Relaxed structures from a DFT study of SiI4 adsorbed on hydroxylated anatase TiO2(001), with 4.7 terminal OH per nm²

They can include metastable forms and reference structures, such as a clean host or a free molecule. Learned potentials proposed many of the starting structures, and made any amorphous part.

A slab (H12I4O78SiTi36), relaxed in r2SCAN+rVV10 with the first 63 atoms held:
131
Lattice="11.3252 0 0 0 11.3252 0 0 0 33" pbc="T T F"
H 8.209 0.358 5
H 1.219 0.565 5.51
H 5.074 3.08 5.616
O 7.602 0.597 5.709
H 11.316 2.146 5.725
O 0.296 0.587 5.818
O 3.492 0.589 5.821
H 3.692 1.567 5.768
H 7.426 2.144 5.76
O 11.254 3.138 5.788
O 4.137 3.077 5.883
O 7.269 3.125 5.881
O 0.017 5.879 6.621
O 3.733 5.895 6.627
O 7.56 5.909 6.598
O 11.28 9.149 6.622
O 3.805 9.166 6.598
O 7.571 9.197 6.658
Ti 11.31 4.165 7.205
Ti 3.755 10.856 7.22
Ti 7.536 10.867 7.233
Ti 3.772 4.221 7.28
Ti 7.527 4.213 7.252
Ti 11.322 10.812 7.269
Ti -0.001 7.499 7.414
Ti 3.772 7.538 7.405
Ti 7.549 7.511 7.417
O 9.453 11.131 7.65
O 5.666 11.151 7.643
O 1.909 3.917 7.657
O 9.411 4.004 7.693
O 5.644 4.198 7.778
O 5.663 7.532 7.775
O 9.434 7.519 7.785
O 1.884 7.566 7.78
O 1.871 10.9 7.752
O 3.765 3.738 9.233
O 7.541 3.722 9.218
O 11.323 3.737 9.187
O 7.551 11.246 9.197
O 11.315 11.25 9.237
O 3.781 11.277 9.204
O 3.774 7.502 9.328
O 7.546 7.479 9.333
O 11.324 7.494 9.337
Ti 1.874 3.714 9.639
Ti 9.431 3.734 9.633
Ti 5.655 11.305 9.639
Ti 9.438 11.298 9.65
Ti 5.659 3.75 9.663
Ti 1.887 7.501 9.727
Ti 5.658 7.518 9.728
Ti 9.437 7.51 9.728
Ti 1.89 11.271 9.658
O 1.877 1.839 10.058
O 5.665 1.846 10.059
O 9.434 1.844 10.06
O 1.883 5.615 10.093
O 5.657 5.631 10.125
O 9.435 5.617 10.103
O 1.894 9.389 10.119
O 5.66 9.404 10.093
O 9.427 9.398 10.096
O 5.644 11.287 11.605
O 9.443 11.296 11.64
O 1.879 3.721 11.672
O 5.666 3.721 11.693
O 9.426 3.725 11.677
O 1.884 7.511 11.676
O 5.664 7.518 11.7
O 9.426 7.509 11.685
O 1.885 11.293 11.654
Ti 1.886 9.412 12.039
Ti 5.656 9.409 12.031
Ti 9.429 9.414 12.028
Ti 5.654 1.827 12.082
Ti 1.889 1.857 12.106
Ti 9.432 1.868 12.096
Ti 1.881 5.606 12.097
Ti 5.667 5.586 12.123
Ti 9.432 5.603 12.126
O 3.77 9.411 12.437
O 7.543 9.421 12.424
O 11.321 9.385 12.426
O 3.768 1.841 12.535
O 7.552 1.81 12.509
O 11.317 1.822 12.543
O 3.779 5.625 12.526
O 11.321 5.595 12.537
O 7.539 5.615 12.573
O 5.671 1.435 13.98
O 1.897 5.984 14
O 1.879 9.446 13.994
O 9.431 9.394 13.974
O 5.659 9.477 13.982
O 1.887 1.688 14.083
O 9.412 1.732 14.092
O 5.631 5.765 14.118
O 9.449 5.871 14.066
Ti 7.546 9.403 14.345
Ti 11.319 9.402 14.338
Ti 3.772 9.432 14.356
Ti 0.001 1.446 14.51
Ti 3.79 1.412 14.518
Ti 7.546 1.392 14.479
Ti 0.01 6.076 14.51
Ti 3.773 6.09 14.484
Ti 7.553 6.047 14.555
O 0.009 7.781 15.12
O 3.799 7.773 15.108
O 7.504 7.763 15.113
O 7.604 11.054 15.132
O 11.258 11.103 15.071
O 3.739 11.056 15.178
O 4.071 2.495 15.896
O 7.189 2.512 15.901
O 0.204 5.034 15.926
O 3.444 4.976 15.924
O 0.01 2.482 16.034
H 3.857 3.471 15.972
H 0.092 4.048 16.042
O 7.628 5.07 16.018
H 6.244 2.518 16.145
H 7.557 4.082 16.072
H 2.518 4.991 16.218
H 10.91 2.114 16.827
I 9.346 8.3 17.967
I 1.458 10.37 18.119
I 9.244 0.887 18.459
Si 10.511 10.169 18.991
I 10.587 9.895 21.41

A slab (H12I4O78SiTi36), relaxed in r2SCAN+rVV10 with the first 63 atoms held:
131
Lattice="11.3252 0 0 0 11.3252 0 0 0 33" pbc="T T F"
H 8.209 0.358 5
H 1.219 0.565 5.51
H 5.074 3.08 5.616
O 7.602 0.597 5.709
H 11.316 2.146 5.725
O 0.296 0.587 5.818
O 3.492 0.589 5.821
H 3.692 1.567 5.768
H 7.426 2.144 5.76
O 11.254 3.138 5.788
O 4.137 3.077 5.883
O 7.269 3.125 5.881
O 0.017 5.879 6.621
O 3.733 5.895 6.627
O 7.56 5.909 6.598
O 11.28 9.149 6.622
O 3.805 9.166 6.598
O 7.571 9.197 6.658
Ti 11.31 4.165 7.205
Ti 3.755 10.856 7.22
Ti 7.536 10.867 7.233
Ti 3.772 4.221 7.28
Ti 7.527 4.213 7.252
Ti 11.322 10.812 7.269
Ti -0.001 7.499 7.414
Ti 3.772 7.538 7.405
Ti 7.549 7.511 7.417
O 9.453 11.131 7.65
O 5.666 11.151 7.643
O 1.909 3.917 7.657
O 9.411 4.004 7.693
O 5.644 4.198 7.778
O 5.663 7.532 7.775
O 9.434 7.519 7.785
O 1.884 7.566 7.78
O 1.871 10.9 7.752
O 3.765 3.738 9.233
O 7.541 3.722 9.218
O 11.323 3.737 9.187
O 7.551 11.246 9.197
O 11.315 11.25 9.237
O 3.781 11.277 9.204
O 3.774 7.502 9.328
O 7.546 7.479 9.333
O 11.324 7.494 9.337
Ti 1.874 3.714 9.639
Ti 9.431 3.734 9.633
Ti 5.655 11.305 9.639
Ti 9.438 11.298 9.65
Ti 5.659 3.75 9.663
Ti 1.887 7.501 9.727
Ti 5.658 7.518 9.728
Ti 9.437 7.51 9.728
Ti 1.89 11.271 9.658
O 1.877 1.839 10.058
O 5.665 1.846 10.059
O 9.434 1.844 10.06
O 1.883 5.615 10.093
O 5.657 5.631 10.125
O 9.435 5.617 10.103
O 1.894 9.389 10.119
O 5.66 9.404 10.093
O 9.427 9.398 10.096
O 5.641 11.286 11.604
O 9.438 11.296 11.639
O 1.875 3.721 11.671
O 5.665 3.721 11.693
O 9.425 3.725 11.678
O 1.883 7.511 11.675
O 5.662 7.518 11.7
O 9.424 7.509 11.686
O 1.884 11.294 11.654
Ti 1.883 9.412 12.041
Ti 5.654 9.408 12.033
Ti 9.425 9.414 12.029
Ti 5.65 1.827 12.079
Ti 1.886 1.858 12.104
Ti 9.429 1.868 12.096
Ti 1.88 5.608 12.096
Ti 5.667 5.587 12.124
Ti 9.431 5.602 12.127
O 3.768 9.411 12.439
O 7.54 9.42 12.428
O 11.318 9.388 12.428
O 3.764 1.844 12.532
O 7.549 1.812 12.508
O 11.314 1.818 12.543
O 3.779 5.621 12.528
O 11.321 5.594 12.537
O 7.539 5.616 12.576
O 5.665 1.421 13.973
O 1.897 5.999 13.995
O 1.876 9.448 13.995
O 9.429 9.406 13.973
O 5.657 9.476 13.985
O 1.885 1.692 14.083
O 9.408 1.729 14.092
O 5.631 5.778 14.118
O 9.449 5.873 14.067
Ti 11.313 9.409 14.34
Ti 3.768 9.434 14.359
Ti 7.543 9.411 14.351
Ti -0.001 1.446 14.508
Ti 3.788 1.413 14.514
Ti 7.539 1.397 14.475
Ti 0.011 6.083 14.508
Ti 3.772 6.095 14.483
Ti 7.554 6.055 14.559
O 0.004 7.786 15.121
O 3.796 7.777 15.111
O 7.516 7.771 15.125
O 7.598 11.062 15.138
O 11.263 11.105 15.082
O 3.734 11.059 15.178
O 4.082 2.499 15.89
O 7.153 2.531 15.877
O 0.22 5.045 15.924
O 3.436 4.976 15.916
O 0.007 2.502 16.016
H 3.857 3.474 15.966
H 0.108 4.055 16.023
O 7.621 5.07 16.013
H 6.204 2.538 16.106
H 7.532 4.08 16.054
H 2.507 4.991 16.205
H 10.858 2.182 16.802
I 9.383 8.687 17.876
I 1.428 10.83 18.262
I 9.157 1.243 18.537
Si 10.457 10.539 19.031
I 10.436 10.161 21.436

A slab (H12I4O78SiTi36), relaxed in r2SCAN+rVV10 with the first 63 atoms held:
131
Lattice="11.3252 0 0 0 11.3252 0 0 0 33" pbc="T T F"
H 8.209 0.358 5
H 1.219 0.565 5.51
H 5.074 3.08 5.616
O 7.602 0.597 5.709
H 11.316 2.146 5.725
O 0.296 0.587 5.818
O 3.492 0.589 5.821
H 3.692 1.567 5.768
H 7.426 2.144 5.76
O 11.254 3.138 5.788
O 4.137 3.077 5.883
O 7.269 3.125 5.881
O 0.017 5.879 6.621
O 3.733 5.895 6.627
O 7.56 5.909 6.598
O 11.28 9.149 6.622
O 3.805 9.166 6.598
O 7.571 9.197 6.658
Ti 11.31 4.165 7.205
Ti 3.755 10.856 7.22
Ti 7.536 10.867 7.233
Ti 3.772 4.221 7.28
Ti 7.527 4.213 7.252
Ti 11.322 10.812 7.269
Ti -0.001 7.499 7.414
Ti 3.772 7.538 7.405
Ti 7.549 7.511 7.417
O 9.453 11.131 7.65
O 5.666 11.151 7.643
O 1.909 3.917 7.657
O 9.411 4.004 7.693
O 5.644 4.198 7.778
O 5.663 7.532 7.775
O 9.434 7.519 7.785
O 1.884 7.566 7.78
O 1.871 10.9 7.752
O 3.765 3.738 9.233
O 7.541 3.722 9.218
O 11.323 3.737 9.187
O 7.551 11.246 9.197
O 11.315 11.25 9.237
O 3.781 11.277 9.204
O 3.774 7.502 9.328
O 7.546 7.479 9.333
O 11.324 7.494 9.337
Ti 1.874 3.714 9.639
Ti 9.431 3.734 9.633
Ti 5.655 11.305 9.639
Ti 9.438 11.298 9.65
Ti 5.659 3.75 9.663
Ti 1.887 7.501 9.727
Ti 5.658 7.518 9.728
Ti 9.437 7.51 9.728
Ti 1.89 11.271 9.658
O 1.877 1.839 10.058
O 5.665 1.846 10.059
O 9.434 1.844 10.06
O 1.883 5.615 10.093
O 5.657 5.631 10.125
O 9.435 5.617 10.103
O 1.894 9.389 10.119
O 5.66 9.404 10.093
O 9.427 9.398 10.096
O 5.642 11.286 11.604
O 9.441 11.296 11.639
O 1.877 3.721 11.671
O 5.666 3.721 11.693
O 9.426 3.725 11.677
O 1.883 7.511 11.675
O 5.663 7.518 11.7
O 9.425 7.509 11.686
O 1.884 11.293 11.654
Ti 1.884 9.412 12.04
Ti 5.655 9.409 12.032
Ti 9.427 9.414 12.029
Ti 5.652 1.827 12.08
Ti 1.887 1.857 12.105
Ti 9.43 1.868 12.096
Ti 1.881 5.607 12.097
Ti 5.667 5.587 12.124
Ti 9.432 5.603 12.126
O 3.769 9.411 12.439
O 7.542 9.421 12.427
O 11.319 9.387 12.427
O 3.765 1.843 12.533
O 7.55 1.811 12.508
O 11.315 1.819 12.543
O 3.779 5.623 12.527
O 11.321 5.594 12.537
O 7.539 5.616 12.575
O 5.667 1.425 13.975
O 1.897 5.994 13.997
O 1.877 9.448 13.995
O 9.43 9.4 13.974
O 5.658 9.476 13.984
O 1.886 1.689 14.083
O 9.41 1.73 14.092
O 5.631 5.775 14.118
O 9.45 5.873 14.067
Ti 11.315 9.406 14.34
Ti 3.77 9.433 14.358
Ti 7.544 9.408 14.35
Ti 0 1.445 14.508
Ti 3.789 1.412 14.515
Ti 7.542 1.395 14.476
Ti 0.011 6.081 14.509
Ti 3.773 6.093 14.483
Ti 7.554 6.052 14.557
O 0.007 7.784 15.122
O 3.797 7.776 15.111
O 7.513 7.768 15.123
O 7.601 11.059 15.136
O 11.26 11.104 15.079
O 3.736 11.058 15.179
O 4.079 2.497 15.892
O 7.163 2.525 15.884
O 0.216 5.041 15.924
O 3.44 4.976 15.918
O 0.011 2.495 16.021
H 3.858 3.472 15.967
H 0.105 4.051 16.028
O 7.623 5.067 16.012
H 6.214 2.532 16.116
H 7.538 4.077 16.057
H 2.512 4.99 16.209
H 10.876 2.163 16.811
I 9.36 8.617 17.89
I 1.435 10.718 18.22
I 9.185 1.176 18.529
Si 10.47 10.46 19.021
I 10.476 10.098 21.428

A slab (H12I4O78SiTi36), relaxed in r2SCAN+rVV10 with the first 63 atoms held:
131
Lattice="11.3252 0 0 0 11.3252 0 0 0 33" pbc="T T F"
H 8.209 0.358 5
H 1.219 0.565 5.51
H 5.074 3.08 5.616
O 7.602 0.597 5.709
H 11.316 2.146 5.725
O 0.296 0.587 5.818
O 3.492 0.589 5.821
H 3.692 1.567 5.768
H 7.426 2.144 5.76
O 11.254 3.138 5.788
O 4.137 3.077 5.883
O 7.269 3.125 5.881
O 0.017 5.879 6.621
O 3.733 5.895 6.627
O 7.56 5.909 6.598
O 11.28 9.149 6.622
O 3.805 9.166 6.598
O 7.571 9.197 6.658
Ti 11.31 4.165 7.205
Ti 3.755 10.856 7.22
Ti 7.536 10.867 7.233
Ti 3.772 4.221 7.28
Ti 7.527 4.213 7.252
Ti 11.322 10.812 7.269
Ti -0.001 7.499 7.414
Ti 3.772 7.538 7.405
Ti 7.549 7.511 7.417
O 9.453 11.131 7.65
O 5.666 11.151 7.643
O 1.909 3.917 7.657
O 9.411 4.004 7.693
O 5.644 4.198 7.778
O 5.663 7.532 7.775
O 9.434 7.519 7.785
O 1.884 7.566 7.78
O 1.871 10.9 7.752
O 3.765 3.738 9.233
O 7.541 3.722 9.218
O 11.323 3.737 9.187
O 7.551 11.246 9.197
O 11.315 11.25 9.237
O 3.781 11.277 9.204
O 3.774 7.502 9.328
O 7.546 7.479 9.333
O 11.324 7.494 9.337
Ti 1.874 3.714 9.639
Ti 9.431 3.734 9.633
Ti 5.655 11.305 9.639
Ti 9.438 11.298 9.65
Ti 5.659 3.75 9.663
Ti 1.887 7.501 9.727
Ti 5.658 7.518 9.728
Ti 9.437 7.51 9.728
Ti 1.89 11.271 9.658
O 1.877 1.839 10.058
O 5.665 1.846 10.059
O 9.434 1.844 10.06
O 1.883 5.615 10.093
O 5.657 5.631 10.125
O 9.435 5.617 10.103
O 1.894 9.389 10.119
O 5.66 9.404 10.093
O 9.427 9.398 10.096
O 5.655 11.287 11.605
O 9.441 11.295 11.638
O 1.867 3.72 11.671
O 5.672 3.721 11.693
O 9.431 3.724 11.678
O 1.894 7.511 11.677
O 5.652 7.519 11.701
O 9.428 7.51 11.687
O 1.879 11.294 11.654
Ti 1.888 9.412 12.04
Ti 5.657 9.409 12.031
Ti 9.429 9.414 12.03
Ti 5.658 1.828 12.082
Ti 1.884 1.857 12.106
Ti 9.434 1.865 12.097
Ti 1.879 5.606 12.098
Ti 5.669 5.586 12.124
Ti 9.43 5.601 12.123
O 3.771 9.434 12.44
O 7.544 9.41 12.425
O 11.322 9.383 12.428
O 3.766 1.843 12.528
O 7.556 1.814 12.511
O 3.777 5.608 12.525
O 11.319 5.604 12.536
O 11.314 1.812 12.552
O 7.541 5.625 12.57
O 5.672 1.435 13.976
O 1.89 5.98 14.002
O 1.879 9.431 13.994
O 9.435 9.429 13.975
O 5.661 9.478 13.982
O 1.883 1.702 14.084
O 9.416 1.717 14.096
O 5.636 5.769 14.114
O 9.448 5.853 14.066
Ti 7.543 9.409 14.348
Ti 11.321 9.404 14.339
Ti 3.773 9.443 14.36
Ti 0.001 1.437 14.523
Ti 3.789 1.427 14.507
Ti 7.545 1.392 14.481
Ti 0.004 6.076 14.51
Ti 3.775 6.08 14.476
Ti 7.557 6.053 14.559
O 3.803 7.762 15.061
O 7.536 7.773 15.126
O 11.296 7.783 15.131
O 7.602 11.057 15.139
O 11.297 11.099 15.097
O 3.732 11.073 15.166
O 4.069 2.53 15.87
O 7.188 2.512 15.898
O 0.197 5.033 15.926
O 3.451 5.002 15.947
H 3.853 3.508 15.955
O 7.612 5.061 16.005
O 11.316 2.472 16.058
H 0.077 4.052 16.056
H 7.542 4.07 16.061
H 6.249 2.509 16.16
H 2.53 5.032 16.255
H 11.06 2.083 16.901
I 1.74 8.634 17.849
I 5.715 8.736 17.892
I 3.625 0.682 18.79
Si 3.696 9.584 18.973
I 3.687 8.902 21.313
